Relaxed surfaces of Si3C2S2 (P-4m2)

Miller indices refer to the conventional cell with roughly a = 3.2 Å, c = 10.0 Å. A slab's termination, or an adsorbate's site, needn't be the most stable one. Unless it was free, the lattice is the bulk crystal's, which may come from another functional.

A (001) slab (4 C, 4 S and 6 Si atoms), relaxed in r2SCAN+D4:
14
Lattice="3.1843 0 0 0 3.1843 0 0 0 30.7697" pbc="T T F"
S 0 1.592 6.86
Si 1.592 1.592 8.242
C 1.592 0 9.313
Si 0 0 10.373
C 0 1.592 11.433
Si 1.592 1.592 12.504
S 1.592 0 13.885
S 0 1.592 16.884
Si 1.592 1.592 18.266
C 1.592 0 19.337
Si 0 0 20.397
C 0 1.592 21.457
Si 1.592 1.592 22.528
S 1.592 0 23.91
